Relaxed structures: Im-3m K(110) on Fd-3m Bi2Ru2O7(110)

4 cells of K(110) on 1 of Bi2Ru2O7(110), with [1-10] along [1-10]; the film is strained by −3.2% and −3.2% in the plane and +1.4% along its normal. The learned potential PET-MAD placed the film on the substrate, for up to three pairs of terminations. DFT then relaxed up to 6 Å on each side of the interface, with the rest of the substrate held and the rest of the film rigid, and the same atoms of each slab alone.

The interface (Bi16K16O56Ru16), relaxed in r2SCAN+rVV10:
104
Lattice="7.2593 0 0 0 10.2662 0 0 0 40.32" pbc="T T F"
O 6.037 0.064 7.399
O 2.404 2.503 7.403
O 5.237 2.804 7.489
O 1.608 10.026 7.485
Bi 6.977 4.222 7.698
Bi 3.349 8.61 7.691
Ru 3.633 3.832 7.926
Ru 0.003 8.996 7.919
O 5.107 5.187 8.182
O 1.48 7.645 8.185
O 2.394 5.088 8.427
O 6.022 7.744 8.423
Bi 1.931 1.297 9.123
Bi 5.56 1.261 9.123
O 0.115 2.752 9.188
O 3.746 10.075 9.18
O 3.69 2.963 9.622
O 7.243 5.487 9.579
Ru 1.814 6.356 9.629
Ru 5.444 6.477 9.628
O 3.615 7.344 9.574
O 0.062 9.867 9.616
O 5.032 5.227 11.053
O 1.403 7.605 11.056
O 2.081 5.065 11.155
O 5.711 7.767 11.158
Bi 0.152 3.746 11.36
Ru 3.662 3.824 11.433
Ru 0.032 9.009 11.431
Bi 3.783 9.087 11.36
O 2.128 2.616 11.779
O 5.757 10.218 11.776
O 5.023 2.587 11.887
O 1.39 10.248 11.888
O 3.63 0.474 13.19
Ru 1.815 1.283 13.19
Ru 5.444 1.283 13.19
O 0 2.092 13.19
O 3.63 4.659 13.19
O 0 5.133 13.19
Bi 1.815 6.416 13.19
Bi 5.444 6.416 13.19
O 3.63 7.7 13.19
O 0 8.174 13.19
O 1.48 0 14.669
O 5.78 0 14.669
O 2.15 2.567 14.669
O 5.109 2.567 14.669
Bi 0 3.85 15.005
Ru 3.63 3.85 15.005
Ru 0 8.983 15.005
Bi 3.63 8.983 15.005
O 2.15 5.133 15.34
O 5.109 5.133 15.34
O 1.48 7.7 15.34
O 5.78 7.7 15.34
Ru 1.817 6.408 16.709
Bi 1.653 1.171 16.768
Bi 5.313 1.407 16.807
O 7.249 5.609 16.81
Ru 5.454 6.448 16.755
O 3.637 7.224 16.765
O 3.793 3.088 16.994
O 0.052 9.902 17.015
O 7.126 2.765 17.102
O 3.48 10.105 17.087
O 2.082 5.065 18.05
O 1.56 7.771 18.017
O 5.743 7.81 18.054
O 5.184 5.364 18.446
Bi 0.064 4.231 18.639
Bi 3.511 8.61 18.584
Ru 3.619 4.119 18.749
Ru 0.05 8.717 18.745
O 2.196 3.069 19.475
O 5.074 3.075 19.508
O 1.531 9.675 19.581
O 5.912 9.683 19.698
Ru 1.869 1.26 19.82
Ru 5.498 1.251 19.802
O 0.047 1.694 19.809
O 3.683 0.817 19.86
O 0.143 7.253 20.241
O 3.381 5.362 20.42
Bi 5.261 6.547 20.488
Bi 1.509 6.018 21.368
K 3.893 3.277 21.802
O 6.01 5.179 21.847
K 0.248 9.37 21.84
K 3.726 9.499 21.899
K 0.022 2.997 22.029
O 2.183 7.573 22.495
K 5.736 5.726 24.321
K 2.16 7.727 25.031
K 5.77 0.33 25.957
K 2.155 2.914 25.975
K 2.168 0.32 29.448
K 5.798 2.886 29.448
K 2.168 5.453 29.448
K 5.798 8.02 29.448
K 5.799 0.319 33.244
K 2.17 2.885 33.244
K 5.799 5.452 33.244
K 2.17 8.018 33.244

The strained slab of Im-3m K(110) alone (K16), relaxed in r2SCAN+rVV10:
16
Lattice="7.2593 0 0 0 10.2662 0 0 0 25.6" pbc="T T F"
K 2.529 0.177 7.141
K 2.503 5.337 7.125
K 6.159 2.782 7.169
K 6.141 7.895 7.162
K 5.768 0.198 10.932
K 2.133 2.776 10.908
K 5.766 5.335 10.932
K 2.128 7.915 10.901
K 2.139 0.203 14.679
K 5.768 2.769 14.679
K 2.139 5.336 14.679
K 5.768 7.902 14.679
K 5.77 0.201 18.475
K 2.14 2.768 18.475
K 5.77 5.334 18.475
K 2.14 7.901 18.475

The interface (Bi16K16O56Ru16), relaxed in r2SCAN+rVV10:
104
Lattice="7.2593 0 0 0 10.2662 0 0 0 40.32" pbc="T T F"
O 4.929 2.326 6.723
O 2.09 2.672 6.73
Bi 0.366 4.08 6.878
Ru 3.683 3.684 7.116
O 2.194 5.08 7.441
O 4.897 5.019 7.521
O 7.188 2.821 8.491
O 0.003 5.743 8.498
O 3.549 10.234 8.515
Bi 5.344 1.298 8.631
Bi 1.751 1.196 8.842
Ru 5.39 6.285 8.819
O 0.011 9.955 8.769
O 3.635 2.971 8.884
Ru 1.833 6.328 8.912
O 3.615 7.088 8.936
O 1.473 7.819 10.133
O 5.791 7.75 10.102
O 2.12 5.137 10.319
O 5.152 5.13 10.323
Bi 3.655 8.878 10.299
Ru 7.257 9.07 10.509
Ru 3.62 3.888 10.621
Bi 7.186 3.635 10.678
O 1.484 0.041 10.918
O 2.138 2.567 10.949
O 5.123 2.582 10.955
O 5.848 10.247 11.038
O 7.235 5.1 12.345
O 3.599 7.756 12.313
Ru 1.852 1.277 12.427
Ru 5.417 1.251 12.418
O 0 2.086 12.401
O 3.647 4.664 12.438
O 0.018 8.161 12.386
O 3.627 0.576 12.489
Bi 5.433 6.449 12.47
Bi 1.773 6.481 12.52
O 1.48 0 13.887
O 5.78 0 13.887
O 2.15 2.567 13.887
O 5.109 2.567 13.887
Bi 0 3.85 14.222
Ru 3.63 3.85 14.222
Ru 0 8.983 14.222
Bi 3.63 8.983 14.222
O 2.15 5.133 14.557
O 5.109 5.133 14.557
O 1.48 7.7 14.557
O 5.78 7.7 14.557
Bi 1.784 1.241 15.959
Bi 5.399 1.328 16.048
Ru 1.817 6.395 16.021
Ru 5.459 6.413 16.028
O 3.628 7.248 16.015
O 0.033 9.831 15.995
O 3.597 2.997 16.072
O 0.011 5.597 16.057
O 3.618 10.178 16.194
O -0.001 2.683 16.312
O 5.108 5.01 17.405
O 5.84 7.761 17.396
O 2.241 5.21 17.498
O 1.51 7.633 17.564
Ru 0.002 8.985 17.828
Ru 3.577 3.86 17.888
Bi 3.702 8.842 17.87
O 5.742 0.025 18.048
Bi 6.967 3.921 17.973
O 1.557 10.255 18.067
O 5.101 2.555 18.229
O 2.268 2.583 18.47
Bi 1.725 6.336 19.424
O 7.215 2.089 19.511
Ru 5.558 1.11 19.642
Ru 1.658 1.177 19.576
O 0.361 8.47 19.648
O 3.517 4.965 19.672
O 3.599 0.238 19.801
Bi 5.304 6.393 20.11
O 3.365 7.526 20.293
Ru 7.182 9.657 21.128
K 3.728 2.985 21.232
O 1.424 0.785 21.444
O 5.585 8.329 21.368
O 5.766 0.757 21.52
Bi 3.515 9.33 21.599
K 7.045 3.073 21.948
O 5.421 5.271 21.851
O 1.434 8.474 22.109
K 3.136 6.181 22.756
K 6.842 7.042 23.156
K 1.189 0.028 24.005
K 4.662 2.212 26.431
K 1.036 4.778 26.859
K 4.518 7.764 26.903
K 1.04 2.349 30.491
K 4.67 4.916 30.491
K 1.04 7.482 30.491
K 4.67 10.049 30.491
K 4.671 2.348 34.287
K 1.041 4.914 34.287
K 4.671 7.481 34.287
K 1.041 10.047 34.287

The interface (Bi16K16O56Ru16), relaxed in r2SCAN+rVV10:
104
Lattice="7.2593 0 0 0 10.2662 0 0 0 40.32" pbc="T T F"
O 3.644 0.983 6.998
O 0.016 1.593 6.988
O 0.005 5.051 6.99
O 3.633 7.77 6.988
O 3.635 4.75 7.114
O 0.009 8.074 7.11
Ru 1.83 1.294 7.215
Ru 5.461 1.274 7.213
Bi 1.817 6.426 7.183
Bi 5.451 6.402 7.183
O 5.163 2.624 8.542
O 2.099 2.66 8.518
O 1.534 10.207 8.542
O 5.735 10.166 8.51
Ru 3.627 3.883 8.788
Ru 0.001 8.945 8.784
Bi 0.023 4.023 8.877
Bi 3.652 8.808 8.874
O 2.127 5.18 9.18
O 5.151 5.176 9.171
O 1.524 7.655 9.169
O 5.759 7.652 9.18
O 3.555 0.002 10.708
O 7.184 2.558 10.711
O 3.715 3.15 10.675
O 0.006 5.638 10.689
Ru 1.823 6.417 10.739
Ru 5.452 6.415 10.739
O 3.637 7.197 10.687
O 0.083 9.685 10.674
Bi 1.643 1.117 10.78
Bi 5.273 1.445 10.781
O 2.15 5.133 12.185
O 5.109 5.133 12.185
O 1.48 7.7 12.185
O 5.78 7.7 12.185
Bi 0 3.85 12.52
Ru 3.63 3.85 12.52
Ru 0 8.983 12.52
Bi 3.63 8.983 12.52
O 1.48 0 12.855
O 5.78 0 12.855
O 2.15 2.567 12.855
O 5.109 2.567 12.855
O 3.63 0.474 14.335
Ru 1.815 1.283 14.335
Ru 5.444 1.283 14.335
O 0 2.092 14.335
O 3.63 4.659 14.335
O 0 5.133 14.335
Bi 1.815 6.416 14.335
Bi 5.444 6.416 14.335
O 3.63 7.7 14.335
O 0 8.174 14.335
O 5.004 2.575 15.642
O 1.403 10.245 15.656
O 2.119 2.599 15.752
O 5.745 10.216 15.758
Bi 0.141 3.737 16.13
Ru 3.641 3.83 16.091
Ru 0.028 8.996 16.119
Bi 3.774 9.09 16.154
O 2.066 5.074 16.421
O 5.003 5.19 16.494
O 1.333 7.635 16.518
O 5.723 7.732 16.49
O 3.697 2.968 17.894
Ru 1.766 6.368 17.908
O 0.123 9.908 17.914
O 7.183 5.485 17.998
Ru 5.382 6.434 17.971
O 3.553 7.294 17.969
Bi 5.692 1.271 18.231
Bi 2.074 1.331 18.33
O 0.318 2.735 18.306
O 3.916 10.069 18.354
O 2.221 5.129 19.328
O 5.949 7.741 19.315
Ru 3.786 4.035 19.441
O 1.445 7.588 19.468
Ru 0.051 8.975 19.58
O 5.135 5.375 19.737
Bi 7.156 4.223 19.774
Bi 3.374 8.56 19.78
O 5.441 2.832 19.861
O 6.154 0.211 20.084
O 2.532 2.6 20.142
O 1.777 10.09 20.05
K 4.23 1.278 21.504
K 0.58 1.339 21.645
K 5.854 6.89 21.764
K 2.337 4.994 21.986
K 5.814 4.564 25.714
K 2.147 7.303 25.772
K 5.773 9.735 25.789
K 2.164 2.094 25.996
K 5.669 2.044 29.67
K 2.039 4.61 29.67
K 5.669 7.177 29.67
K 2.039 9.743 29.67
K 2.04 2.043 33.466
K 5.67 4.609 33.466
K 2.04 7.176 33.466
K 5.67 9.742 33.466
